Relaxed crystal structures

Cu3Ti3S8 (R-3m), relaxed in PBEsol:
{"group": "R-3m", "cell": {"a": 6.897, "c": 17.39}, "sites": [["Cu", "3a", 0, 0, 0], ["Cu", "6c", 0, 0, 0.3762], ["Ti", "9d", 0.5, 0, 0.5], ["S", "6c", 0, 0, 0.247], ["S", "18h", 0.1588, -0.1588, 0.0856]]}
